Relaxed crystal structures

MnCoB (Fmmm), relaxed in PBE:
{"group": "Fmmm", "cell": {"a": 7.042, "b": 7.211, "c": 4.178}, "sites": [["Mn", "8g", 0.1617, 0, 0], ["Co", "8h", 0, 0.3336, 0], ["B", "8f", 0.25, 0.25, 0.25]]}

Fe3Co4B (Cmcm), relaxed in PBE:
{"group": "Cmcm", "cell": {"a": 2.788, "b": 8.686, "c": 13.855}, "sites": [["Fe", "4c", 0, 0.03, 0.25], ["Co", "8f", 0, 0.7359, 0.1614], ["Co", "8f", 0, 0.4517, 0.1061], ["Fe", "8f", 0, 0.1458, 0.0289], ["B", "4c", 0, 0.3387, 0.25]]}

Mn2Fe3Co4B2 (Cmmm), relaxed in PBE:
{"group": "Cmmm", "cell": {"a": 2.892, "b": 27.394, "c": 2.875}, "sites": [["Fe", "2c", 0.5, 0, 0.5], ["Co", "4i", 0, 0.051, 0], ["Fe", "4j", 0.5, 0.1027, 0.5], ["Co", "4i", 0, 0.1516, 0], ["Mn", "4j", 0.5, 0.209, 0.5], ["B", "4i", 0, 0.2313, 0]]}

Mn2Fe7Co8B2 (Cmmm), relaxed in PBE:
{"group": "Cmmm", "cell": {"a": 2.876, "b": 50.062, "c": 2.858}, "sites": [["Fe", "2c", 0.5, 0, 0.5], ["Co", "4i", 0, 0.0281, 0], ["Fe", "4j", 0.5, 0.0564, 0.5], ["Co", "4i", 0, 0.0844, 0], ["Fe", "4j", 0.5, 0.1128, 0.5], ["Co", "4i", 0, 0.1406, 0], ["Fe", "4j", 0.5, 0.1692, 0.5], ["Co", "4i", 0, 0.1959, 0], ["Mn", "4j", 0.5, 0.2276, 0.5], ["B", "4i", 0, 0.2397, 0]]}

Mn9Co8B2 (Cmmm), relaxed in PBE:
{"group": "Cmmm", "cell": {"a": 2.877, "b": 50.192, "c": 2.88}, "sites": [["Mn", "2c", 0.5, 0, 0.5], ["Co", "4i", 0, 0.0282, 0], ["Mn", "4j", 0.5, 0.0564, 0.5], ["Co", "4i", 0, 0.0845, 0], ["Mn", "4j", 0.5, 0.1127, 0.5], ["Co", "4i", 0, 0.1408, 0], ["Mn", "4j", 0.5, 0.169, 0.5], ["Co", "4i", 0, 0.197, 0], ["Mn", "4j", 0.5, 0.2273, 0.5], ["B", "4i", 0, 0.2399, 0]]}

Mn2Fe8Co7B2 (Cmmm), relaxed in PBE:
{"group": "Cmmm", "cell": {"a": 2.868, "b": 50.281, "c": 2.86}, "sites": [["Co", "2c", 0.5, 0, 0.5], ["Fe", "4i", 0, 0.0281, 0], ["Co", "4j", 0.5, 0.0562, 0.5], ["Fe", "4i", 0, 0.0842, 0], ["Fe", "4j", 0.5, 0.113, 0.5], ["Co", "4i", 0, 0.141, 0], ["Fe", "4j", 0.5, 0.1693, 0.5], ["Co", "4i", 0, 0.1961, 0], ["Mn", "4j", 0.5, 0.2276, 0.5], ["B", "4i", 0, 0.2397, 0]]}
